Relaxed structures from a DFT study of these cases:
- Pt in place of one Si atom in the top plane of the Si-terminated hexagonal MoSi2(10-11) surface
- Pt in place of one Si atom 0.6 Å below the Si-terminated hexagonal MoSi2(10-11) surface
- Pt in place of one Si atom 2.7 Å below the Si-terminated hexagonal MoSi2(10-11) surface
- Pt in place of one Si atom 4.5 Å below the Si-terminated hexagonal MoSi2(10-11) surface

They can include metastable forms, forms that only their symmetry keeps from distorting, and reference structures, such as a clean host or a free molecule. Many lattices were held, and may come from another functional. Learned potentials proposed many of the starting structures, and made any amorphous part.

A slab (18 Mo, 1 Pt and 39 Si atoms), relaxed in rev-vdW-DF2 with the first 18 atoms held:
58
Lattice="8.0505 0 0 -2.6412 8.8361 0 0 0 23.8" pbc="T T F"
Si 4.406 2.539 5.5
Si 6.859 3.272 5.518
Si 3.085 6.957 5.5
Si 5.538 7.69 5.518
Si 1.932 0.578 6.096
Si 0.611 4.996 6.096
Mo 4.406 0.114 6.648
Si 6.879 0.835 6.639
Mo 3.085 4.532 6.648
Si 5.559 5.253 6.639
Mo 0.622 2.592 7.217
Mo -0.699 7.01 7.217
Si 3.085 2.107 7.795
Mo 5.548 2.862 7.786
Si 1.764 6.525 7.795
Mo 4.228 7.28 7.786
Si 0.632 0.189 8.338
Si -0.689 4.607 8.338
Si 5.498 0.483 8.893
Si 1.746 4.173 8.879
Si 4.173 4.896 8.897
Si 0.428 8.594 8.869
Si 7.313 2.185 9.506
Si 5.986 6.6 9.5
Mo 1.735 1.718 10.071
Si 4.202 2.441 10.053
Mo 0.406 6.137 10.066
Si 2.879 6.861 10.052
Mo 5.98 4.202 10.6
Mo 4.652 8.625 10.613
Mo 4.179 0.038 11.18
Si 0.41 3.707 11.236
Mo 2.86 4.471 11.206
Si -0.923 8.128 11.206
Si 5.951 1.781 11.743
Si 4.639 6.18 11.744
Si 0.329 1.342 12.332
Si -0.981 5.777 12.298
Si 2.771 2.122 12.397
Si 1.509 6.497 12.389
Si 3.282 8.245 13.038
Si 4.582 3.797 13.078
Mo -0.983 3.33 13.337
Mo 5.727 7.716 13.362
Si 0.121 8.489 13.517
Si 1.465 4.05 13.66
Mo 4.564 1.35 14.022
Mo 3.33 5.792 14.124
Mo 1.395 1.645 14.531
Mo 0.092 6.095 14.499
Si 5.786 5.315 14.725
Si 7.025 1.011 14.866
Si 1.87 7.774 15.148
Si 3.194 3.317 15.279
Si 4.514 7.535 15.721
Si -1.187 8.05 15.731
Pt -0.671 3.682 15.926
Si 5.392 2.533 16.167

A slab (18 Mo, 1 Pt and 39 Si atoms), relaxed in rev-vdW-DF2 with the first 18 atoms held:
58
Lattice="8.0505 0 0 -2.6412 8.8361 0 0 0 23.8" pbc="T T F"
Si 4.406 2.539 5.5
Si 6.859 3.272 5.518
Si 3.085 6.957 5.5
Si 5.538 7.69 5.518
Si 1.932 0.578 6.096
Si 0.611 4.996 6.096
Mo 4.406 0.114 6.648
Si 6.879 0.835 6.639
Mo 3.085 4.532 6.648
Si 5.559 5.253 6.639
Mo 0.622 2.592 7.217
Mo -0.699 7.01 7.217
Si 3.085 2.107 7.795
Mo 5.548 2.862 7.786
Si 1.764 6.525 7.795
Mo 4.228 7.28 7.786
Si 0.632 0.189 8.338
Si -0.689 4.607 8.338
Si 5.499 0.481 8.894
Si 1.749 4.175 8.874
Si 4.178 4.895 8.897
Si 0.429 8.593 8.872
Si 7.31 2.183 9.502
Si 5.989 6.603 9.497
Si 2.883 6.861 10.049
Mo 1.732 1.717 10.069
Si 4.207 2.442 10.05
Mo 0.41 6.139 10.069
Mo 5.99 4.208 10.603
Mo 4.655 8.627 10.61
Mo 4.185 0.044 11.193
Si 0.406 3.703 11.22
Mo 2.865 4.461 11.194
Si -0.918 8.131 11.203
Si 4.641 6.186 11.736
Si 5.958 1.781 11.76
Si 0.342 1.344 12.322
Si -0.976 5.78 12.299
Si 2.806 2.095 12.385
Si 1.507 6.498 12.386
Si 4.594 3.805 13.049
Si 3.275 8.244 13.028
Mo -0.993 3.338 13.365
Mo 5.735 7.734 13.357
Si 0.148 8.465 13.523
Si 1.464 4.058 13.579
Mo 4.59 1.37 14.085
Mo 3.331 5.782 14.095
Mo 1.424 1.63 14.53
Mo 0.102 6.052 14.511
Si 5.784 5.351 14.722
Si 7.074 0.903 14.813
Si 3.177 3.364 15.231
Si 1.903 7.76 15.168
Si 4.516 7.483 15.748
Si -1.185 8.015 15.74
Si 5.799 2.957 15.774
Pt 0.027 3.481 15.919

A slab (18 Mo, 1 Pt and 39 Si atoms), relaxed in rev-vdW-DF2 with the first 18 atoms held:
58
Lattice="8.0505 0 0 -2.6412 8.8361 0 0 0 23.8" pbc="T T F"
Si 4.406 2.539 5.5
Si 6.859 3.272 5.518
Si 3.085 6.957 5.5
Si 5.538 7.69 5.518
Si 1.932 0.578 6.096
Si 0.611 4.996 6.096
Mo 4.406 0.114 6.648
Si 6.879 0.835 6.639
Mo 3.085 4.532 6.648
Si 5.559 5.253 6.639
Mo 0.622 2.592 7.217
Mo -0.699 7.01 7.217
Si 3.085 2.107 7.795
Mo 5.548 2.862 7.786
Si 1.764 6.525 7.795
Mo 4.228 7.28 7.786
Si 0.632 0.189 8.338
Si -0.689 4.607 8.338
Si 5.499 0.484 8.895
Si 1.746 4.172 8.879
Si 4.176 4.892 8.899
Si 0.428 8.596 8.867
Si 7.309 2.191 9.51
Si 5.988 6.598 9.496
Si 2.88 6.857 10.048
Mo 1.725 1.718 10.072
Si 4.203 2.442 10.055
Mo 0.411 6.135 10.073
Mo 5.985 4.211 10.608
Mo 4.653 8.623 10.613
Mo 4.183 0.044 11.176
Si 0.405 3.717 11.248
Mo 2.867 4.452 11.2
Si -0.919 8.125 11.2
Si 5.949 1.784 11.748
Si 4.641 6.187 11.742
Si 0.334 1.352 12.313
Si -0.978 5.763 12.321
Si 2.795 2.095 12.396
Si 1.476 6.499 12.387
Si 3.272 8.232 13.004
Si 4.559 3.804 13.084
Mo 7.053 3.316 13.386
Mo -2.309 7.75 13.354
Si 0.136 8.456 13.502
Si 1.535 4.042 13.658
Mo 4.592 1.317 14.047
Mo 3.3 5.871 14.021
Mo 1.378 1.629 14.545
Mo 0.08 6.055 14.543
Si 7.053 0.938 14.746
Si 5.726 5.334 14.773
Si 1.876 7.79 15.154
Pt 3.338 3.372 15.414
Si 4.528 7.484 15.699
Si -1.174 8.05 15.736
Si 5.693 3.02 15.784
Si 0.107 3.587 15.777

A slab (18 Mo, 1 Pt and 39 Si atoms), relaxed in rev-vdW-DF2 with the first 18 atoms held:
58
Lattice="8.0505 0 0 -2.6412 8.8361 0 0 0 23.8" pbc="T T F"
Si 4.406 2.539 5.5
Si 6.859 3.272 5.518
Si 3.085 6.957 5.5
Si 5.538 7.69 5.518
Si 1.932 0.578 6.096
Si 0.611 4.996 6.096
Mo 4.406 0.114 6.648
Si 6.879 0.835 6.639
Mo 3.085 4.532 6.648
Si 5.559 5.253 6.639
Mo 0.622 2.592 7.217
Mo -0.699 7.01 7.217
Si 3.085 2.107 7.795
Mo 5.548 2.862 7.786
Si 1.764 6.525 7.795
Mo 4.228 7.28 7.786
Si 0.632 0.189 8.338
Si -0.689 4.607 8.338
Si 5.495 0.479 8.889
Si 1.746 4.171 8.868
Si 4.171 4.899 8.902
Si 0.425 8.594 8.861
Si 7.286 2.177 9.528
Si 5.978 6.583 9.513
Mo 1.726 1.725 10.06
Si 4.214 2.433 10.064
Mo 0.416 6.129 10.072
Si 2.88 6.861 10.054
Mo 5.963 4.204 10.612
Mo 4.668 8.618 10.606
Mo 4.122 0.061 11.162
Si 0.381 3.705 11.206
Mo 2.85 4.462 11.188
Si -0.913 8.103 11.196
Si 5.939 1.681 11.825
Si 4.572 6.251 11.796
Si 0.328 1.328 12.324
Si -0.951 5.757 12.304
Si 2.773 2.124 12.38
Si 1.54 6.566 12.421
Si 4.574 3.821 13.026
Pt 3.339 8.309 13.192
Mo 7.031 3.315 13.377
Mo -2.173 7.671 13.379
Si 1.433 4.074 13.501
Si 0.169 8.521 13.491
Mo 3.277 5.704 14.096
Mo 4.491 1.496 14.183
Mo 1.393 1.669 14.53
Mo 0.069 6.07 14.562
Si 5.745 5.323 14.78
Si 7.043 1.101 14.859
Si 3.14 3.43 15.167
Si 1.821 7.812 15.169
Si 4.361 7.568 15.564
Si 0.132 3.632 15.749
Si -1.201 8.105 15.71
Si 5.801 3.089 15.782

A slab (18 Mo, 1 Pt and 39 Si atoms), relaxed in rev-vdW-DF2 with the first 18 atoms held:
58
Lattice="8.0505 0 0 -2.6412 8.8361 0 0 0 23.8" pbc="T T F"
Si 4.406 2.539 5.5
Si 6.859 3.272 5.518
Si 3.085 6.957 5.5
Si 5.538 7.69 5.518
Si 1.932 0.578 6.096
Si 0.611 4.996 6.096
Mo 4.406 0.114 6.648
Si 6.879 0.835 6.639
Mo 3.085 4.532 6.648
Si 5.559 5.253 6.639
Mo 0.622 2.592 7.217
Mo -0.699 7.01 7.217
Si 3.085 2.107 7.795
Mo 5.548 2.862 7.786
Si 1.764 6.525 7.795
Mo 4.228 7.28 7.786
Si 0.632 0.189 8.338
Si -0.689 4.607 8.338
Si 5.509 0.48 8.897
Si 4.134 4.908 8.884
Si 0.433 8.587 8.859
Si 1.687 4.154 8.959
Si 7.327 2.197 9.537
Si 5.961 6.598 9.504
Mo 1.796 1.649 10.048
Si 4.214 2.406 10.043
Mo 0.395 6.205 10.036
Si 2.881 6.864 10.051
Mo 5.846 4.209 10.605
Mo 4.643 8.627 10.632
Mo 4.164 0.029 11.2
Pt 0.37 3.673 11.229
Mo 2.932 4.476 11.198
Si -0.941 8.108 11.23
Si 4.644 6.206 11.746
Si 5.932 1.761 11.77
Si 0.299 1.404 12.318
Si -0.954 5.682 12.304
Si 2.758 2.064 12.391
Si 1.456 6.492 12.384
Si 3.232 8.215 13.041
Si 4.512 3.792 13.057
Mo 5.687 7.716 13.393
Mo 6.901 3.282 13.478
Si 1.379 4.03 13.512
Si 0.1 8.449 13.548
Mo 4.555 1.345 14.114
Mo 3.229 5.764 14.086
Mo 1.362 1.605 14.556
Mo 0.053 6.044 14.559
Si 7.018 0.901 14.787
Si 5.709 5.32 14.767
Si 3.147 3.327 15.171
Si 1.858 7.751 15.19
Si 4.462 7.449 15.749
Si 5.745 3.033 15.827
Si 0.083 3.602 15.77
Si -1.23 8.011 15.771
